Relaxed structures from a DFT study of the reaction B-O + H2O → B-OH + H-O of one molecule with one B-O bond in borophosphosilicate glass with three B and two P to 14 Si (modelled as Si28B6P4O75)

They can include metastable forms, forms that only their symmetry keeps from distorting, and reference structures, such as a clean host or a free molecule. Many lattices were held, and may come from another functional. Learned potentials proposed many of the starting structures, and made any amorphous part.

A cell of the film with the gas or its products, at a minimum along the reaction's path (6 B, 2 H, 76 O, 4 P and 28 Si atoms), relaxed in r2SCAN+rVV10:
116
Lattice="11.5217 0.0742 -0.0318 0.0749 11.6752 -0.374 -0.0308 -0.3733 11.58" pbc="T T T"
O 6.167 11.207 0.023
O 2.069 3.312 0.206
Si 8.414 8.057 0.2
O 3.633 10.54 0.187
Si 7.155 0.757 0.302
Si 0.169 0.766 0.384
Si 3.621 3.734 0.406
O 9.12 9.496 0.427
O 1.66 6.565 0.511
O 3.808 5.359 0.563
O 3.859 7.836 0.666
O 11.065 11.302 0.76
Si 4.939 10.914 1.032
O 8.505 0.379 1.095
O 6.5 2.032 1.087
O 9.367 5.039 1.087
P 3.105 6.65 1.084
Si 9.553 10.849 1.172
O 0.366 2.07 1.326
B 1.2 3.142 1.262
O 8.257 7.383 1.683
O 4.162 3.136 1.792
O 5.361 9.794 2.099
Si 5.305 2.073 2.181
O 4.611 0.613 2.26
O 1.249 4.064 2.268
Si 8.783 5.967 2.28
O 2.937 6.575 2.626
O 9.523 10.678 2.775
O 7.497 5.261 2.974
O 10.019 6.203 3.292
O 5.211 5.535 3.425
B 5.532 9.872 3.45
O 5.834 2.545 3.639
B 6.509 5.921 3.65
Si 1.492 3.906 3.862
Si 3.733 5.893 3.91
O 6.74 9.517 3.958
Si 10.336 10.998 4.129
O 11.387 0.436 4.181
O 1.615 2.334 4.168
O 4.495 10.28 4.246
O 2.902 4.576 4.287
O 6.765 6.975 4.455
O 0.315 4.66 4.65
Si 10.569 5.738 4.733
O 11.066 9.66 4.696
Si 1.074 1.069 5.003
Si 7.248 8.4 5.001
O 6.965 0.914 5.061
P 5.821 1.997 5.101
O 8.843 8.427 5.095
O 2.237 -0.022 5.23
O 4.492 1.189 5.184
O 3.663 6.955 5.165
Si 3.875 11.431 5.169
O 9.336 11.535 5.29
O 9.373 4.948 5.459
O 11.045 7.082 5.523
Si 10.351 8.541 5.629
O 8.853 2.436 6.088
O 5.979 2.991 6.147
Si 8.199 0.97 6.168
O 0.517 1.639 6.405
O 6.65 8.728 6.448
O 5.359 5.639 6.521
P 4.248 6.577 6.6
Si 9.229 3.893 6.681
O 4.08 11.071 6.717
O 10.42 9.044 7.161
O 10.724 3.838 7.342
O 4.61 7.909 7.315
O 2.969 6.055 7.366
O 7.516 0.506 7.543
Si 0.461 2.793 7.515
O 1.8 3.676 7.492
B 6.021 8.152 7.51
O 8.176 4.536 7.687
O 11.04 11.438 8.17
Si 2.751 4.707 8.267
Si 10.229 10.01 8.42
O 5.991 10.746 8.532
Si 4.495 -0.221 8.576
O 4.651 1.39 8.644
O 4.164 4.033 8.562
O 6.679 7.868 8.618
Si 7.476 11.427 8.589
O 9.429 1.759 8.706
O 8.687 10.345 8.738
O 0.409 1.957 8.945
P 10.66 1.16 9.2
O 6.558 3.171 9.242
Si 7.571 4.433 9.174
O 3.455 10.929 9.237
Si 5.001 2.836 9.252
O 2.104 5.148 9.686
O 6.807 5.735 9.681
O 10.992 9.361 9.678
B 6.474 7.12 9.819
H 4.653 6.127 9.927
O 0.467 7.182 9.928
B 0.589 8.537 9.947
O 4.899 7.057 10.059
O 8.837 4.175 10.163
O 1.808 9.088 10.2
O 7.399 0.657 10.32
Si 2.628 10.443 10.522
Si 0.976 5.831 10.612
O 10.649 0.929 10.73
O 4.472 2.815 10.791
O 11.282 4.888 10.845
O 9.404 6.689 10.978
H 4.535 7.328 10.995
O 7.01 7.787 10.973
Si 9.691 5.098 11.145
O 1.532 -0.055 11.321

A cell of the film with the gas or its products, at a minimum along the reaction's path (6 B, 2 H, 76 O, 4 P and 28 Si atoms), relaxed in r2SCAN+rVV10:
116
Lattice="11.5217 0.0742 -0.0318 0.0749 11.6752 -0.374 -0.0308 -0.3733 11.58" pbc="T T T"
O 6.182 11.242 -0.004
O 2.133 3.289 0.185
Si 8.364 8.115 0.187
O 3.661 10.557 0.212
Si 7.2 0.769 0.312
Si 0.208 0.748 0.353
Si 3.661 3.785 0.438
O 9.172 9.504 0.367
O 3.773 5.404 0.636
O 1.566 6.49 0.593
O 11.104 11.302 0.756
O 3.682 7.892 0.893
Si 4.975 10.941 1.031
O 8.527 0.37 1.134
O 6.546 2.049 1.088
O 9.286 5.093 1.088
B 1.261 3.113 1.234
P 3.004 6.639 1.194
Si 9.596 10.837 1.156
O 0.405 2.059 1.284
O 8.229 7.45 1.674
O 4.204 3.166 1.818
O 5.465 9.837 2.09
Si 5.345 2.095 2.175
O 4.646 0.637 2.258
O 1.326 4.021 2.251
Si 8.737 6.03 2.284
O 2.829 6.459 2.741
O 9.571 10.595 2.748
O 7.45 5.341 2.989
O 9.978 6.238 3.298
B 5.633 9.892 3.44
O 5.17 5.476 3.502
O 5.895 2.542 3.633
B 6.448 5.933 3.697
Si 1.489 3.841 3.85
Si 3.686 5.806 3.99
O 6.826 9.491 3.953
O 1.554 2.263 4.122
Si 10.335 10.887 4.133
O 4.615 10.313 4.249
O 11.371 0.353 4.266
O 2.888 4.47 4.38
O 6.652 6.978 4.532
O 0.293 4.626 4.571
Si 10.547 5.689 4.705
O 11.045 9.537 4.689
Si 1.107 0.992 4.997
Si 7.234 8.381 5.044
O 2.293 -0.09 5.127
O 6.933 0.871 5.075
P 5.84 2.009 5.095
Si 3.922 11.442 5.143
O 4.487 1.239 5.189
O 8.82 8.302 5.184
O 3.678 6.85 5.263
O 9.272 11.368 5.263
O 9.364 4.84 5.391
O 11.026 6.987 5.57
Si 10.342 8.451 5.67
O 8.964 2.286 5.972
Si 8.212 0.875 6.124
O 6.027 3.025 6.116
O 0.701 1.555 6.45
O 6.627 8.784 6.474
Si 9.301 3.745 6.585
P 4.229 6.651 6.732
O 4.09 11.095 6.698
O 5.419 5.797 6.823
O 10.801 3.744 7.215
O 10.438 9.008 7.181
O 4.526 8.068 7.301
O 7.572 0.515 7.545
Si 0.556 2.752 7.504
O 1.833 3.714 7.518
O 2.974 6.115 7.503
B 5.918 8.346 7.541
O 8.248 4.29 7.632
O 11 11.455 8.118
Si 2.746 4.734 8.361
H 6.125 5.723 8.444
Si 10.233 10.01 8.413
O 5.984 10.849 8.536
Si 4.441 -0.22 8.585
O 4.147 4.024 8.6
O 4.444 1.387 8.727
O 9.455 1.822 8.724
O 6.53 8.191 8.723
O 8.681 10.328 8.721
O 0.44 1.945 8.947
Si 7.426 -0.223 8.967
O 6.54 2.934 9.13
Si 7.53 4.217 9.059
P 10.672 1.171 9.188
O 3.443 10.794 9.207
Si 4.954 2.809 9.28
O 6.628 5.542 9.274
O 2.02 5.125 9.748
O 11.02 9.405 9.676
O 0.386 7.184 10.022
B 6.048 7.94 10.001
B 0.569 8.532 10.009
O 4.72 7.803 10.15
O 8.66 4.161 10.214
O 7.487 0.651 10.338
O 1.794 9.034 10.306
Si 2.649 10.383 10.538
O 10.668 0.894 10.709
Si 0.897 5.814 10.675
O 11.154 4.904 10.83
O 4.567 2.893 10.851
O 9.221 6.687 10.903
Si 9.561 5.112 11.125
H 4.385 7.689 11.076
O 6.916 7.982 11.07
O 1.565 -0.079 11.287

A cell of the film after the reaction (6 B, 2 H, 76 O, 4 P and 28 Si atoms), relaxed in r2SCAN+rVV10:
116
Lattice="11.5217 0.0742 -0.0318 0.0749 11.6752 -0.374 -0.0308 -0.3733 11.58" pbc="T T T"
O 6.199 11.239 -0.003
O 2.13 3.294 0.189
Si 8.363 8.113 0.192
O 3.675 10.555 0.196
Si 7.209 0.772 0.311
Si 0.217 0.744 0.353
Si 3.66 3.787 0.437
O 9.169 9.504 0.368
O 3.775 5.405 0.637
O 1.559 6.476 0.598
O 11.11 11.294 0.751
O 3.662 7.896 0.884
Si 4.984 10.937 1.023
O 8.538 0.375 1.131
O 6.55 2.05 1.085
O 9.281 5.087 1.083
B 1.261 3.111 1.24
P 2.998 6.638 1.194
Si 9.6 10.837 1.153
O 0.414 2.05 1.289
O 8.237 7.448 1.68
O 4.206 3.165 1.814
O 5.464 9.831 2.084
O 4.65 0.634 2.248
Si 5.347 2.093 2.17
O 1.32 4.019 2.258
Si 8.742 6.024 2.284
O 2.833 6.462 2.742
O 9.573 10.597 2.746
O 7.457 5.338 2.994
O 9.991 6.225 3.291
B 5.612 9.887 3.436
O 5.176 5.48 3.5
O 5.895 2.539 3.628
B 6.455 5.93 3.702
Si 1.494 3.841 3.856
Si 3.691 5.809 3.99
O 6.8 9.491 3.965
O 1.571 2.262 4.126
Si 10.338 10.896 4.129
O 4.58 10.307 4.228
O 11.376 0.36 4.253
O 2.893 4.474 4.381
O 6.66 6.973 4.541
O 0.298 4.621 4.585
Si 10.553 5.689 4.706
O 11.054 9.551 4.69
Si 1.1 1.001 5.003
Si 7.236 8.381 5.045
O 6.934 0.876 5.077
P 5.835 2.006 5.09
Si 3.917 11.438 5.143
O 2.279 -0.082 5.168
O 4.485 1.23 5.174
O 8.826 8.318 5.156
O 3.686 6.851 5.265
O 9.28 11.385 5.259
O 9.365 4.853 5.397
O 11.028 6.995 5.56
Si 10.344 8.46 5.66
O 8.956 2.301 5.98
Si 8.213 0.884 6.125
O 6.008 3.024 6.112
O 0.66 1.581 6.438
O 6.653 8.772 6.488
Si 9.291 3.761 6.593
P 4.236 6.652 6.736
O 4.12 11.085 6.692
O 5.422 5.793 6.832
O 10.782 3.767 7.243
O 10.43 9.01 7.175
O 4.539 8.069 7.301
O 7.572 0.514 7.543
Si 0.539 2.769 7.506
O 1.82 3.727 7.51
O 2.978 6.121 7.506
B 5.932 8.34 7.548
O 8.226 4.306 7.63
O 11.011 11.452 8.118
Si 2.741 4.737 8.358
Si 10.236 10.009 8.409
H 6.107 5.725 8.466
O 5.992 10.849 8.546
Si 4.45 -0.226 8.583
O 4.138 4.016 8.592
O 4.442 1.381 8.725
O 9.459 1.813 8.724
O 6.537 8.185 8.734
O 8.687 10.333 8.723
O 0.442 1.948 8.943
Si 7.432 -0.219 8.969
O 6.534 2.932 9.125
Si 7.519 4.219 9.062
P 10.679 1.168 9.186
O 3.442 10.786 9.192
Si 4.948 2.805 9.275
O 6.611 5.538 9.294
O 2.018 5.123 9.749
O 11.022 9.399 9.671
O 0.386 7.181 10.028
B 6.049 7.931 10.009
B 0.571 8.528 10.008
O 4.719 7.791 10.148
O 8.656 4.158 10.209
O 7.493 0.659 10.337
O 1.797 9.031 10.301
Si 2.654 10.378 10.529
O 10.679 0.894 10.708
Si 0.894 5.808 10.677
O 4.56 2.894 10.847
O 11.149 4.899 10.826
O 9.216 6.684 10.903
Si 9.557 5.109 11.122
H 4.377 7.682 11.072
O 6.909 7.974 11.084
O 1.574 -0.083 11.285

A cell of the film with the gas or its products, at a minimum along the reaction's path (6 B, 2 H, 76 O, 4 P and 28 Si atoms), relaxed in r2SCAN+rVV10:
116
Lattice="11.5217 0.0742 -0.0318 0.0749 11.6752 -0.374 -0.0308 -0.3733 11.58" pbc="T T T"
O 1.982 3.357 0.178
O 6.272 10.991 0.204
Si 7.126 0.629 0.324
Si 3.569 3.639 0.344
O 4.191 7.669 0.263
Si 8.527 8.075 0.252
O 3.71 10.347 0.251
O 1.866 6.591 0.416
Si 0.282 0.755 0.471
O 9.217 9.505 0.514
O 3.913 5.208 0.551
O 11.131 11.306 0.829
P 3.375 6.638 0.875
O 8.574 0.396 0.985
O 6.418 1.885 1.083
O 9.508 5.076 1.088
Si 4.988 10.688 1.153
Si 9.598 10.904 1.191
B 1.158 3.19 1.27
O 0.399 2.069 1.407
O 4.039 2.91 1.701
O 8.282 7.35 1.672
Si 5.2 1.902 2.143
O 4.593 0.419 2.308
O 1.167 4.135 2.25
Si 8.844 5.947 2.293
O 5.356 9.629 2.32
O 3.243 6.7 2.444
O 9.448 10.831 2.798
O 7.668 5.141 2.993
O 10.083 6.277 3.29
O 5.373 5.453 3.435
O 5.703 2.402 3.612
Si 3.898 5.901 3.725
B 5.272 9.72 3.685
Si 1.517 4.014 3.825
B 6.723 5.638 3.938
O 11.357 0.578 4.105
O 2.968 4.646 4.098
Si 10.319 11.146 4.117
O 1.634 2.451 4.209
O 4.067 10.075 4.263
O 6.924 7.005 4.359
O 6.359 9.521 4.479
O 0.42 4.821 4.679
Si 10.652 5.872 4.734
O 11.045 9.807 4.671
Si 0.99 1.212 5.005
P 5.716 1.822 5.048
O 3.763 6.912 5.047
O 4.522 0.877 5.143
O 7.007 0.96 5.094
O 6.904 4.852 5.227
Si 7.212 8.323 5.17
O 8.787 8.669 5.159
Si 3.669 11.292 5.233
O 2.087 0.09 5.359
H 6.422 3.976 5.378
O 11.061 7.257 5.473
O 9.519 5.094 5.558
Si 10.331 8.69 5.608
O 9.324 0.042 5.697
H 6.425 5.376 5.958
O 5.685 2.882 6.066
Si 8.226 1.093 6.216
O 8.767 2.604 6.166
O 0.32 1.793 6.353
P 4.16 6.683 6.536
Si 9.228 4.049 6.745
O 5.342 5.838 6.787
O 6.836 8.28 6.766
O 3.908 11.01 6.792
O 4.448 8.096 7.112
O 10.469 9.127 7.155
O 2.914 6.073 7.251
O 1.754 3.728 7.412
Si 0.403 2.877 7.531
O 10.661 3.924 7.513
O 7.569 0.6 7.587
B 5.807 8.105 7.625
O 8.124 4.672 7.729
Si 2.755 4.718 8.187
O 6.017 10.685 8.348
O 4.132 3.959 8.42
Si 10.26 10.057 8.43
O 10.977 -0.188 8.549
O 4.772 1.365 8.538
Si 4.509 -0.234 8.569
Si 7.468 11.41 8.56
O 8.698 10.354 8.728
O 9.447 1.792 8.877
O 0.447 1.985 8.926
O 5.936 7.929 8.947
Si 4.976 2.825 9.198
Si 7.556 4.52 9.232
P 10.716 1.189 9.258
O 6.51 3.289 9.296
O 3.601 11.011 9.39
O 2.143 5.162 9.602
O 6.813 5.874 9.698
O 11.011 9.387 9.684
O 0.54 7.227 9.908
B 6.648 7.219 9.868
B 0.634 8.582 9.924
O 1.844 9.165 10.132
O 8.835 4.276 10.194
O 7.24 0.555 10.327
Si 1.08 5.874 10.578
Si 2.737 10.419 10.611
O 4.349 2.689 10.686
O 10.823 0.906 10.769
O 11.363 4.945 10.807
O 7.165 7.894 10.938
O 9.497 6.741 10.981
Si 9.785 5.148 11.149
O 1.689 -0.073 11.517

A cell of the film with the gas or its products, at a minimum along the reaction's path (6 B, 2 H, 76 O, 4 P and 28 Si atoms), relaxed in r2SCAN+rVV10:
116
Lattice="11.5217 0.0742 -0.0318 0.0749 11.6752 -0.374 -0.0308 -0.3733 11.58" pbc="T T T"
O 4.207 7.61 0.112
O 1.927 3.314 0.222
O 1.81 6.697 0.281
Si 8.537 7.944 0.28
O 6.181 10.93 0.26
Si 7.069 0.545 0.37
Si 3.505 3.649 0.387
O 3.625 10.291 0.376
Si 0.239 0.711 0.515
O 3.766 5.217 0.704
P 3.303 6.702 0.793
O 9.188 9.345 0.752
O 11.086 11.239 0.837
O 8.521 0.246 0.984
O 9.951 5.091 0.995
O 6.396 1.805 1.154
Si 4.921 10.656 1.248
B 1.089 3.152 1.308
Si 9.57 10.818 1.261
O 0.359 2.014 1.466
O 8.209 6.989 1.543
O 4.032 2.884 1.7
Si 5.165 1.871 2.2
Si 8.975 5.674 2.168
O 1.063 4.122 2.263
O 3.11 6.94 2.341
O 4.534 0.398 2.379
O 5.293 9.609 2.427
O 8.027 4.479 2.607
O 9.463 10.894 2.871
O 9.987 6.233 3.308
H 7.574 4.441 3.503
O 5.26 5.947 3.596
O 5.608 2.388 3.68
Si 3.703 6.177 3.659
Si 1.466 4.09 3.824
B 5.198 9.693 3.793
O 2.888 4.832 3.978
O 11.402 0.645 4.144
Si 10.359 11.219 4.168
O 1.676 2.551 4.276
O 3.993 10.049 4.372
O 6.275 9.47 4.597
O 0.373 4.868 4.708
B 6.213 5.871 4.704
O 7.1 6.971 4.661
O 11.083 9.871 4.713
Si 10.58 5.897 4.753
O 6.895 4.662 4.852
O 3.398 7.173 4.994
O 7.077 1.035 5.1
Si 1.016 1.303 5.053
P 5.734 1.823 5.121
O 4.635 0.768 5.249
O 8.774 8.861 5.247
Si 7.241 8.393 5.331
Si 3.657 11.297 5.332
O 2.119 0.195 5.426
H 6.406 4.029 5.429
O 10.989 7.308 5.44
O 9.48 5.137 5.63
Si 10.336 8.765 5.637
O 9.38 0.108 5.762
O 5.31 5.95 6.067
O 5.664 2.847 6.169
Si 8.251 1.133 6.267
O 8.789 2.639 6.254
P 4.091 6.787 6.325
O 0.318 1.872 6.391
Si 9.22 4.092 6.814
O 6.872 8.344 6.931
O 3.827 11.005 6.904
O 4.486 8.067 7.084
O 3.057 6.017 7.166
O 10.522 9.148 7.195
O 1.782 3.745 7.488
O 7.564 0.598 7.616
Si 0.401 2.93 7.592
O 10.665 3.988 7.574
B 5.798 8.111 7.709
O 8.094 4.694 7.788
Si 2.873 4.712 8.153
O 4.262 3.967 8.344
O 6.005 10.663 8.354
Si 10.264 10.083 8.458
O 10.959 -0.152 8.572
O 4.767 1.352 8.631
Si 7.453 11.398 8.585
Si 4.496 -0.244 8.651
O 8.697 10.354 8.748
O 9.423 1.819 8.937
O 0.425 2.015 8.973
O 5.825 7.843 9.017
Si 5.003 2.83 9.231
P 10.697 1.214 9.303
Si 7.558 4.5 9.297
O 6.547 3.24 9.382
O 3.655 11.005 9.526
O 2.343 5.26 9.564
O 0.59 7.267 9.666
O 11.026 9.432 9.72
O 6.761 5.826 9.763
B 6.609 7.173 9.927
B 0.655 8.612 9.86
O 1.862 9.162 10.143
O 8.85 4.294 10.242
O 7.185 0.497 10.375
Si 1.146 5.947 10.39
O 11.448 4.977 10.48
O 4.284 2.815 10.682
Si 2.726 10.403 10.694
O 10.806 0.902 10.808
O 9.581 6.762 10.934
O 7.208 7.871 10.932
Si 9.935 5.171 11.037
O 1.654 -0.098 11.565

A cell of the film after the reaction (6 B, 2 H, 76 O, 4 P and 28 Si atoms), relaxed in r2SCAN+rVV10:
116
Lattice="11.5217 0.0742 -0.0318 0.0749 11.6752 -0.374 -0.0308 -0.3733 11.58" pbc="T T T"
O 1.695 0.274 -0.004
O 4.193 7.603 0.114
O 1.925 3.31 0.225
O 1.8 6.682 0.285
Si 8.539 7.94 0.277
O 6.195 10.927 0.265
Si 7.078 0.544 0.372
Si 3.503 3.645 0.387
O 3.64 10.291 0.377
Si 0.246 0.706 0.52
O 3.761 5.211 0.717
O 9.19 9.341 0.749
P 3.293 6.694 0.798
O 11.095 11.23 0.839
O 8.535 0.246 0.978
O 9.955 5.082 0.979
O 6.405 1.801 1.161
B 1.091 3.146 1.314
Si 4.935 10.652 1.252
Si 9.576 10.813 1.259
O 0.361 2.009 1.473
O 8.217 6.98 1.538
O 4.034 2.871 1.693
Si 5.171 1.868 2.203
Si 8.984 5.664 2.158
O 1.069 4.114 2.271
O 3.097 6.938 2.345
O 4.549 0.391 2.389
O 5.306 9.603 2.43
O 8.036 4.47 2.599
O 9.462 10.89 2.867
O 10.001 6.221 3.296
H 7.574 4.442 3.491
O 5.259 5.967 3.594
O 5.604 2.396 3.682
Si 3.7 6.182 3.663
Si 1.474 4.087 3.832
B 5.207 9.701 3.795
O 2.897 4.828 3.983
O 11.393 0.65 4.146
Si 10.354 11.219 4.166
O 1.68 2.548 4.287
O 4.003 10.073 4.365
O 6.278 9.479 4.606
O 0.382 4.87 4.714
B 6.215 5.881 4.696
Si 10.583 5.893 4.747
O 7.102 6.98 4.662
O 11.08 9.873 4.713
O 6.893 4.672 4.836
O 3.392 7.177 4.997
O 7.054 1.025 5.108
Si 1.01 1.3 5.058
P 5.725 1.837 5.126
O 4.6 0.812 5.269
Si 7.241 8.398 5.338
O 8.774 8.866 5.26
Si 3.652 11.308 5.335
O 2.103 0.183 5.433
H 6.41 4.039 5.42
O 10.985 7.307 5.434
O 9.481 5.13 5.618
Si 10.338 8.766 5.639
O 9.367 0.104 5.756
O 5.307 5.953 6.066
O 8.781 2.634 6.247
O 5.68 2.868 6.168
Si 8.24 1.128 6.264
P 4.089 6.789 6.326
O 0.312 1.869 6.396
Si 9.213 4.088 6.803
O 6.867 8.344 6.937
O 3.829 11.004 6.904
O 4.481 8.07 7.087
O 3.054 6.018 7.166
O 10.532 9.146 7.197
O 1.769 3.752 7.488
O 7.565 0.599 7.62
Si 0.393 2.931 7.594
O 10.653 3.983 7.573
B 5.792 8.116 7.714
O 8.084 4.693 7.773
Si 2.868 4.712 8.151
O 4.254 3.959 8.331
O 6.008 10.663 8.356
Si 10.268 10.082 8.458
O 10.959 -0.151 8.571
O 4.768 1.35 8.629
Si 7.456 11.397 8.587
Si 4.498 -0.245 8.651
O 8.7 10.352 8.747
O 9.42 1.815 8.952
O 0.421 2.018 8.976
O 5.817 7.855 9.024
Si 4.999 2.831 9.226
P 10.697 1.212 9.308
Si 7.552 4.505 9.284
O 6.542 3.244 9.376
O 3.657 11.006 9.527
O 2.347 5.259 9.565
O 6.756 5.832 9.746
O 0.596 7.269 9.667
O 11.033 9.434 9.722
B 6.604 7.176 9.926
B 0.661 8.614 9.863
O 8.845 4.301 10.227
O 1.867 9.162 10.152
O 7.188 0.496 10.377
Si 1.145 5.944 10.387
O 11.446 4.975 10.463
O 4.28 2.82 10.677
Si 2.734 10.402 10.7
O 10.816 0.894 10.811
O 9.584 6.762 10.927
O 7.206 7.866 10.935
Si 9.934 5.171 11.024

A cell of the film with the gas or its products, at a minimum along the reaction's path (6 B, 2 H, 76 O, 4 P and 28 Si atoms), relaxed in r2SCAN+rVV10:
116
Lattice="11.6022 -0.2262 0.2442 -0.2275 11.764 -0.137 0.246 -0.1383 11.7051" pbc="T T T"
O 1.449 8.927 0.004
Si 5.829 8.6 0.094
O 8.341 1.662 0.334
O 4.807 9.828 0.312
O 10.699 0.542 0.371
O 9.856 3.748 0.578
O 5.214 7.175 0.571
O 8.234 10.919 0.765
Si 10.236 5.276 0.93
O 7.183 8.819 0.946
O 2.481 3.33 1.001
Si 9.242 0.554 1.073
O 0.184 5.707 1.115
O 4.806 0.629 1.292
O 2.577 10.631 1.437
Si 4.221 10.834 1.422
P 1.903 9.21 1.456
B 7.88 9.839 1.516
O 4.375 4.89 1.608
H 0.736 3.076 1.833
O 6.911 5.607 1.839
Si 5.375 6.161 1.827
P 3.034 4.208 2.028
O 2.769 8.171 2.013
O 9.281 5.845 2.09
O 0.548 9.383 2.225
B 0.898 5.979 2.251
B 8.006 6.222 2.389
O 2.121 5.384 2.508
O 0.112 3.275 2.559
O 9.449 0.946 2.654
H 11.046 2.354 2.766
O 8.24 9.785 2.824
O 4.944 10.457 2.809
O 5.042 6.829 3.238
O 0.449 6.879 3.177
O 7.826 7.23 3.282
O 3.371 3.468 3.359
Si 0.085 8.415 3.496
Si 8.543 8.571 3.849
O 10.12 8.344 3.926
O 7.41 0.996 4.042
P 8.97 0.855 4.15
Si 4.53 10.304 4.359
O 2.933 10.485 4.424
O 5.252 2.308 4.721
O 9.399 2.252 4.741
Si 3.752 2.89 4.826
Si 4.921 7.253 4.774
O 0.816 8.971 4.798
O 9.253 11.493 4.779
O 4.95 8.862 4.923
Si 6.243 1.129 5.193
O 0.234 1.928 5.233
O 5.269 11.471 5.205
O 2.814 1.667 5.295
O 3.528 6.657 5.326
O 7.879 8.776 5.304
O 1.28 5.11 5.478
Si 1.79 10.038 5.48
O 6.194 6.727 5.656
Si 10.51 2.48 5.93
O 3.641 4.102 5.896
Si 1.442 1.244 6.046
O 10.664 4.085 6.035
O 1.071 11.403 5.957
B 11.581 5.078 6.07
Si 2.755 5.459 6.066
Si 7.401 7.603 6.311
O 11.199 6.34 6.493
O 6.92 1.549 6.593
O 8.71 6.63 6.616
O 2.515 9.258 6.686
P 10.066 7.099 7.273
O 10.291 8.533 7.31
O 10.038 1.932 7.363
O 1.366 1.852 7.542
O 2.567 5.881 7.606
O 6.902 8.208 7.708
Si 6.829 1.327 8.189
Si 3.019 9.45 8.188
O 4.462 8.797 8.417
O 5.651 0.279 8.517
O 3.034 11.037 8.496
O 10.033 6.407 8.693
O 8.21 0.723 8.752
Si 9.694 1.354 8.82
Si 5.776 7.964 8.826
O 3.565 1.876 8.914
O 6.507 2.726 8.941
Si 2 2.301 8.957
O 5.447 6.386 8.982
O 1.875 3.878 9.135
Si 2.142 5.46 9.107
Si 4.209 0.424 9.215
O 1.948 8.773 9.174
O 10.69 0.219 9.4
O 0.778 6.161 9.559
B 4.698 5.611 9.823
O 9.736 2.592 9.88
Si 10.947 6.615 10.035
O 3.37 5.888 10.058
O 1.223 1.575 10.175
O 6.39 8.451 10.229
Si 0.936 9.218 10.332
Si 6.258 3.295 10.444
O 5.236 4.516 10.403
O 11.166 8.171 10.41
O 0.642 10.779 10.358
Si 11.718 0.199 10.657
O 4.322 0.265 10.817
O 7.686 3.764 11.053
Si 9.03 2.907 11.307
O 10.175 5.944 11.263
O 5.647 2.167 11.424
B 4.997 1.027 11.736

A cell of the film with the gas or its products, at a minimum along the reaction's path (6 B, 2 H, 76 O, 4 P and 28 Si atoms), relaxed in r2SCAN+rVV10:
116
Lattice="11.6022 -0.2262 0.2442 -0.2275 11.764 -0.137 0.246 -0.1383 11.7051" pbc="T T T"
O 1.439 8.911 0.005
Si 5.813 8.603 0.088
O 8.342 1.633 0.321
O 4.793 9.833 0.313
O 10.711 0.533 0.365
O 9.847 3.727 0.567
O 5.198 7.177 0.562
O 8.267 10.892 0.74
O 2.487 3.352 0.938
Si 10.227 5.248 0.93
O 7.169 8.816 0.936
Si 9.255 0.54 1.074
O 0.172 5.622 1.143
O 4.777 0.634 1.286
O 2.556 10.632 1.431
Si 4.202 10.837 1.42
P 1.894 9.205 1.455
B 7.887 9.829 1.499
O 4.389 4.874 1.605
H 0.716 3.017 1.809
O 6.908 5.608 1.815
Si 5.372 6.16 1.815
P 3.033 4.202 1.992
O 2.769 8.176 2.016
O 9.275 5.832 2.086
O 0.536 9.37 2.222
B 0.9 5.948 2.254
B 8.001 6.214 2.377
O 2.144 5.39 2.491
O 0.157 3.183 2.592
O 9.413 0.902 2.653
O 8.237 9.773 2.812
O 4.921 10.468 2.81
H 0.383 2.487 3.227
O 5.041 6.824 3.227
O 0.448 6.861 3.165
O 3.342 3.421 3.31
O 7.816 7.219 3.273
Si 0.075 8.395 3.487
Si 8.534 8.559 3.838
O 10.109 8.32 3.917
P 8.959 0.834 4.142
O 7.393 0.953 4.05
Si 4.505 10.3 4.357
O 2.907 10.478 4.418
O 9.36 2.237 4.745
O 5.237 2.288 4.695
Si 3.739 2.873 4.785
Si 4.907 7.248 4.762
O 0.798 8.953 4.792
O 9.261 11.487 4.785
O 4.927 8.856 4.913
Si 6.224 1.112 5.188
O 0.222 1.943 5.186
O 5.236 11.462 5.216
O 2.787 1.656 5.252
O 3.509 6.649 5.303
O 7.87 8.765 5.293
O 1.259 5.093 5.464
Si 1.761 10.03 5.47
O 6.175 6.725 5.653
O 3.626 4.091 5.846
Si 10.476 2.467 5.918
O 1.034 11.402 5.928
Si 1.423 1.24 6.018
O 10.642 4.071 6.026
Si 2.74 5.446 6.039
B 11.561 5.063 6.064
Si 7.39 7.596 6.303
O 11.186 6.321 6.496
O 6.889 1.548 6.589
O 8.697 6.618 6.61
O 2.481 9.258 6.684
P 10.051 7.085 7.272
O 10.281 8.518 7.306
O 10.055 1.901 7.356
O 1.349 1.855 7.507
O 2.568 5.857 7.582
O 6.901 8.204 7.703
Si 6.816 1.319 8.184
Si 3.009 9.444 8.178
O 4.456 8.794 8.382
O 5.642 0.269 8.525
O 3.023 11.031 8.485
O 8.201 0.71 8.731
O 10.016 6.396 8.694
Si 9.688 1.332 8.813
Si 5.767 7.965 8.813
O 3.551 1.867 8.878
Si 1.986 2.292 8.928
O 6.498 2.717 8.938
O 5.439 6.387 8.972
O 1.858 3.866 9.113
Si 2.137 5.446 9.085
Si 4.194 0.42 9.206
O 1.958 8.759 9.179
O 10.678 0.195 9.396
O 0.775 6.155 9.532
B 4.694 5.606 9.811
O 9.726 2.573 9.867
O 3.362 5.871 10.039
Si 10.945 6.604 10.028
O 1.216 1.557 10.143
O 6.364 8.46 10.22
Si 0.936 9.205 10.328
O 0.646 10.766 10.348
Si 6.252 3.289 10.44
O 5.242 4.519 10.396
O 11.165 8.161 10.398
Si 11.714 0.183 10.648
O 4.289 0.274 10.81
O 7.683 3.744 11.051
Si 9.024 2.881 11.3
O 10.194 5.934 11.268
O 5.629 2.165 11.417
B 4.97 1.03 11.73
